Relaxed surfaces of La2Hf3Nb2N7 (Pm)

Miller indices refer to the conventional cell with roughly a = 5.6 Å, b = 3.2 Å, c = 19.8 Å, beta = 95.4°. A slab's termination, or an adsorbate's site, needn't be the most stable one. Unless it was free, the lattice is the bulk crystal's, which may come from another functional.

A (102) slab (18 Hf, 12 La, 42 N and 12 Nb atoms), relaxed in r2SCAN with the first 28 atoms held:
84
Lattice="3.2451 0 0 0 23.5748 0 0 0 27.866" pbc="T T F"
N 0 3.648 12.51
N 0 16.968 12.534
Hf 1.623 5.114 12.651
N 0 6.729 12.694
N 0 9.889 12.715
La 1.623 14.97 12.742
Nb 1.623 18.381 12.722
La 1.623 1.555 12.76
Hf 1.623 11.431 12.825
N 0 19.987 12.786
Hf 1.623 21.608 12.84
Nb 1.623 8.37 12.911
N 0 12.905 13
N 0 23.047 13.01
N 1.623 5.183 14.83
Nb 0 9.717 14.926
N 1.623 18.515 14.884
Hf 0 6.634 15.018
La 0 3.106 15.095
N 1.623 8.189 15.117
N 1.623 11.357 15.146
La 0 16.522 15.077
Nb 0 19.929 15.064
N 1.623 21.536 15.132
Hf 0 12.955 15.19
Hf 0 23.157 15.187
N 1.623 14.444 15.32
N 1.623 1.022 15.356
N 0 0.608 7.834
La 1.623 11.852 7.927
N 0 13.966 7.852
N 0 6.785 8.001
La 1.623 21.985 7.959
Hf 1.623 1.984 8.069
N 0 3.672 8.133
N 0 16.877 8.054
Nb 1.623 15.291 8.226
N 0 19.886 8.235
Hf 1.623 8.282 8.301
N 0 9.76 8.261
Hf 1.623 18.419 8.315
Nb 1.623 5.318 8.372
N 1.623 2.05 10.136
N 1.623 15.362 10.228
Nb 0 6.614 10.297
Hf 0 3.525 10.357
N 1.623 8.283 10.418
La 0 13.356 10.384
Nb 0 16.862 10.388
N 1.623 18.462 10.433
La 0 23.54 10.39
N 1.623 5.071 10.462
Hf 0 9.918 10.475
Hf 0 20.089 10.461
N 1.623 11.345 10.573
N 1.623 21.509 10.602
N 0 6.728 17.259
N 0 20.097 17.31
Hf 1.623 8.146 17.366
N 0 9.797 17.414
N 0 13.006 17.372
La 1.623 18.131 17.435
N 0 23.14 17.402
Hf 1.623 1.134 17.519
La 1.623 4.685 17.469
Nb 1.623 11.465 17.538
Hf 1.623 14.547 17.475
Nb 1.623 21.575 17.571
N 0 2.607 17.721
N 0 16.044 17.691
Hf 0 9.798 19.533
Nb 0 12.768 19.462
Nb 0 22.946 19.514
N 1.623 8.325 19.571
N 1.623 1.017 19.746
N 1.623 14.421 19.706
Hf 0 2.69 19.794
N 1.623 11.3 19.834
Hf 0 16.081 19.756
La 0 6.234 19.887
La 0 19.689 19.949
N 1.623 21.588 19.884
N 1.623 4.071 20.031
N 1.623 17.481 19.976

A (001) slab (12 Hf, 8 La, 28 N and 8 Nb atoms), relaxed in r2SCAN with the first 30 atoms held:
56
Lattice="5.6221 0 0 0 6.4902 0 0 0 35.3139" pbc="T T F"
N 4.611 1.623 12.166
N 4.611 4.868 12.166
Nb 3.523 0 13.414
Nb 1.1 1.623 13.426
Nb 3.523 3.245 13.414
Nb 1.1 4.868 13.426
N 0.014 0 14.676
N 0.014 3.245 14.676
N 2.84 1.623 14.793
N 2.84 4.868 14.793
Hf 1.901 0 16.036
Hf 4.71 1.623 15.999
Hf 1.901 3.245 16.036
Hf 4.71 4.868 15.999
N 3.784 0 17.145
N 0.944 1.623 17.143
N 3.784 3.245 17.145
N 0.944 4.868 17.143
La 0.019 0 19.021
La 2.839 1.623 19.028
La 0.019 3.245 19.021
La 2.839 4.868 19.028
N 1.899 0 20.903
N 4.71 1.623 20.904
N 1.899 3.245 20.903
N 4.71 4.868 20.904
Hf 3.775 0 22.012
Hf 0.964 1.623 22.011
Hf 3.775 3.245 22.012
Hf 0.964 4.868 22.011
La 1.836 0.45 8.086
La 4.677 4.373 8.085
N 0.785 4.945 9.623
N 3.613 6.421 9.625
N 0.885 1.599 9.749
N 3.735 3.269 9.77
Hf 2.678 4.87 10.829
Hf 2.746 1.659 10.911
Hf 5.56 3.205 10.949
Hf 5.493 6.488 10.866
N 1.755 6.482 12.048
N 1.796 3.258 12.062
N 0.051 0.013 23.263
N 2.837 1.636 23.335
N 0.025 3.231 23.334
N 2.862 4.854 23.264
Nb 4.606 5.065 24.6
Nb 1.793 6.294 24.6
Nb 4.85 1.482 24.693
Nb 2.039 3.384 24.695
N 0.934 1.684 25.779
N 3.745 3.183 25.779
N 0.897 4.904 25.768
N 3.708 6.455 25.766
La 2.721 1.236 27.268
La 5.532 3.631 27.268

A (102) slab (18 Hf, 12 La, 42 N and 12 Nb atoms), relaxed in r2SCAN with the first 28 atoms held:
84
Lattice="3.2451 0 0 0 23.5748 0 0 0 27.8906" pbc="T T F"
N 1.623 2.083 12.51
Nb 0 6.617 12.606
N 1.623 15.415 12.565
Hf 0 3.534 12.698
Nb 0 16.829 12.744
La 0 0.006 12.775
N 1.623 5.089 12.797
N 1.623 8.257 12.826
La 0 13.422 12.757
N 1.623 18.436 12.812
Hf 0 9.855 12.87
Hf 0 20.057 12.867
N 1.623 11.344 13
N 1.623 21.497 13.036
N 0 3.648 14.881
N 0 16.968 14.905
Hf 1.623 5.114 15.022
La 1.623 1.555 15.131
N 0 6.729 15.064
N 0 9.889 15.086
La 1.623 14.97 15.112
Nb 1.623 18.381 15.093
Hf 1.623 11.431 15.196
N 0 19.987 15.157
Hf 1.623 21.608 15.211
Nb 1.623 8.37 15.282
N 0 12.905 15.37
N 0 23.047 15.38
N 1.623 22.619 7.85
N 1.623 12.387 7.887
La 0 10.259 7.964
La 0 20.416 7.982
Hf 0 0.415 8.081
N 1.623 2.126 8.114
N 1.623 5.158 8.123
N 1.623 15.308 8.083
N 1.623 8.17 8.258
Nb 0 13.721 8.254
Hf 0 16.851 8.339
N 1.623 18.319 8.259
Nb 0 3.669 8.392
Hf 0 6.697 8.365
N 0 0.488 10.156
N 0 13.79 10.257
Hf 1.623 1.951 10.381
N 0 6.758 10.426
La 1.623 11.785 10.42
Nb 1.623 15.289 10.411
La 1.623 21.981 10.411
N 0 3.53 10.464
Nb 1.623 5.131 10.486
Hf 1.623 8.372 10.51
N 0 16.899 10.452
Hf 1.623 18.532 10.486
N 0 9.787 10.613
N 0 19.951 10.623
N 1.623 5.185 17.265
Hf 0 6.586 17.403
Nb 0 9.817 17.355
N 1.623 11.428 17.423
N 1.623 18.555 17.359
N 1.623 21.6 17.428
La 0 3.152 17.487
N 1.623 8.205 17.454
Hf 0 13.023 17.512
La 0 16.588 17.458
Hf 0 23.166 17.545
Nb 0 20.034 17.603
N 1.623 1.069 17.746
N 1.623 14.514 17.712
Hf 1.623 8.299 19.517
Nb 1.623 11.367 19.495
Nb 1.623 21.41 19.542
N 0 6.833 19.624
N 0 9.847 19.731
Hf 1.623 1.157 19.818
N 0 12.887 19.806
Hf 1.623 14.546 19.791
N 0 23.059 19.773
La 1.623 4.717 19.919
N 0 20.05 19.912
N 0 2.54 20.049
N 0 15.969 20.002
La 1.623 18.153 19.993

A (101) slab (12 Hf, 8 La, 28 N and 8 Nb atoms), relaxed in r2SCAN with the first 20 atoms held:
56
Lattice="3.2451 0 0 0 21.0052 0 0 0 26.0534" pbc="T T F"
Nb 1.623 15.421 11.317
N 1.623 4.951 11.375
Nb 0 6.483 11.53
N 0 16.971 11.737
N 1.623 8.033 12.11
Hf 1.623 18.54 12.152
Hf 0 9.581 12.51
N 0 19.905 12.639
La 1.623 0.985 12.86
N 1.623 11.003 12.969
N 0 3.081 13.084
La 0 13.082 13.196
Hf 1.623 4.479 13.549
N 1.623 15.069 13.454
Nb 0 16.407 13.944
N 0 6.044 13.951
N 1.623 17.958 14.369
Nb 1.623 7.595 14.529
N 0 9.119 14.678
Hf 0 19.526 14.785
La 0 11.735 7.292
N 0 1.352 8.001
N 1.623 13.298 8.085
Hf 1.623 2.553 8.368
N 0 4.171 8.852
Nb 0 14.509 8.919
N 1.623 16.031 9.047
Nb 1.623 5.683 9.401
N 0 7.182 9.361
Hf 0 17.395 9.673
La 0 20.902 9.782
Hf 1.623 8.575 9.921
N 1.623 18.879 9.957
N 1.623 2.019 10.412
N 0 9.972 10.391
La 1.623 11.923 10.38
N 0 13.938 10.843
Hf 0 3.45 10.951
Hf 1.623 10.588 15.12
N 1.623 20.923 15.305
La 0 2.068 15.599
N 0 12.016 15.642
N 1.623 4.064 15.691
Hf 0 5.462 16.133
N 0 16.036 16.227
La 1.623 14.154 16.285
Nb 1.623 17.456 16.344
N 1.623 6.87 16.677
Nb 0 8.373 16.658
N 0 18.916 16.975
N 1.623 9.869 17.21
Hf 1.623 20.467 17.322
Hf 0 11.486 17.7
N 0 0.798 17.95
N 1.623 12.67 18.068
La 1.623 2.582 18.515

A (203) slab (30 Hf, 20 La, 70 N and 20 Nb atoms), relaxed in r2SCAN with the first 54 atoms held:
140
Lattice="3.2451 0 0 0 44.2987 0 0 0 28.1532" pbc="T T F"
N 0 3.861 11.887
Nb 0 27.452 11.927
N 1.623 25.913 11.955
N 0 7.001 12.243
Nb 1.623 5.47 12.277
N 1.623 29.06 12.319
Hf 1.623 8.523 12.516
Hf 0 30.644 12.532
N 0 9.969 12.845
La 1.623 12.05 12.807
N 0 14.059 12.812
N 1.623 32.11 12.819
La 0 34.202 12.797
N 1.623 36.205 12.817
Nb 1.623 15.444 13.149
Nb 0 37.592 13.145
N 0 17.034 13.382
N 1.623 39.183 13.383
Hf 1.623 18.641 13.608
Hf 0 40.789 13.609
N 1.623 2.098 13.847
La 0 0.004 13.891
N 0 20.054 13.929
La 1.623 22.151 13.901
N 0 24.259 13.874
N 1.623 42.203 13.93
Hf 0 3.52 14.188
Hf 1.623 25.701 14.17
Nb 0 6.596 14.423
N 0 27.303 14.383
N 1.623 5.056 14.451
N 0 30.443 14.739
N 1.623 8.204 14.815
Nb 1.623 28.912 14.773
Hf 0 9.788 15.028
Hf 1.623 31.965 15.012
N 1.623 11.254 15.315
La 0 13.346 15.293
N 1.623 15.349 15.313
N 0 33.412 15.341
La 1.623 35.493 15.303
N 0 37.501 15.308
Nb 0 16.736 15.641
Nb 1.623 38.887 15.645
N 1.623 18.327 15.879
N 0 40.476 15.878
Hf 0 19.933 16.105
Hf 1.623 42.083 16.104
N 1.623 25.54 16.343
La 1.623 1.295 16.397
N 0 3.402 16.37
N 1.623 21.347 16.426
La 0 23.447 16.387
N 0 43.496 16.425
N 0 11.867 7.894
N 1.623 34.007 7.896
Nb 1.623 12.926 8.293
Nb 0 35.062 8.293
N 0 14.586 8.449
N 1.623 36.727 8.458
Hf 1.623 16.053 8.793
La 1.623 19.605 8.798
Hf 0 38.199 8.795
La 0 41.747 8.793
N 0 17.498 8.881
N 0 21.747 8.878
N 1.623 39.642 8.875
N 1.623 43.88 8.88
Hf 0 0.932 9.268
Hf 1.623 23.08 9.277
N 1.623 2.609 9.423
N 0 24.745 9.514
N 0 27.83 9.662
Nb 0 4.062 9.854
N 1.623 5.594 9.853
Nb 1.623 26.339 9.89
La 0 10.578 9.995
La 1.623 32.726 10.015
Hf 0 7.087 10.19
Hf 1.623 29.254 10.177
N 1.623 8.576 10.257
N 1.623 12.637 10.288
N 0 30.749 10.324
N 0 34.784 10.288
Nb 0 14.151 10.687
Nb 1.623 36.29 10.695
N 1.623 15.783 10.864
N 0 37.929 10.862
Hf 0 17.418 11.11
Hf 1.623 39.571 11.109
N 1.623 22.931 11.349
N 0 0.785 11.355
N 1.623 18.797 11.393
La 0 20.843 11.369
N 0 40.948 11.389
La 1.623 42.996 11.369
Hf 1.623 2.218 11.694
Hf 0 24.367 11.715
Hf 1.623 4.763 16.687
Hf 0 26.893 16.672
N 0 6.393 16.878
N 1.623 28.486 16.905
Nb 0 30.078 16.936
Nb 1.623 8.029 17.185
N 0 9.585 17.194
N 1.623 31.677 17.206
Hf 1.623 11.108 17.46
Hf 0 33.262 17.486
N 1.623 34.72 17.84
N 0 12.554 17.855
La 1.623 14.697 17.926
Nb 1.623 17.987 17.936
La 0 36.857 17.926
Nb 0 40.133 17.937
N 0 16.634 18.002
N 1.623 38.784 18.014
N 0 19.585 18.31
N 1.623 41.728 18.307
Hf 1.623 21.239 18.52
Hf 0 43.382 18.52
N 1.623 0.43 18.894
N 1.623 4.694 18.879
N 0 22.589 18.887
N 0 26.888 18.91
La 0 2.576 18.964
Hf 0 6.161 18.996
La 1.623 24.74 18.965
Hf 1.623 28.344 18.962
Nb 0 9.107 19.243
N 0 29.868 19.314
Nb 1.623 31.416 19.267
N 1.623 7.615 19.454
N 1.623 10.692 19.672
N 0 32.84 19.775
Hf 0 12.277 19.906
Hf 1.623 34.423 19.907
N 1.623 13.653 20.402
N 0 35.841 20.397
La 0 15.505 20.766
La 1.623 37.659 20.79
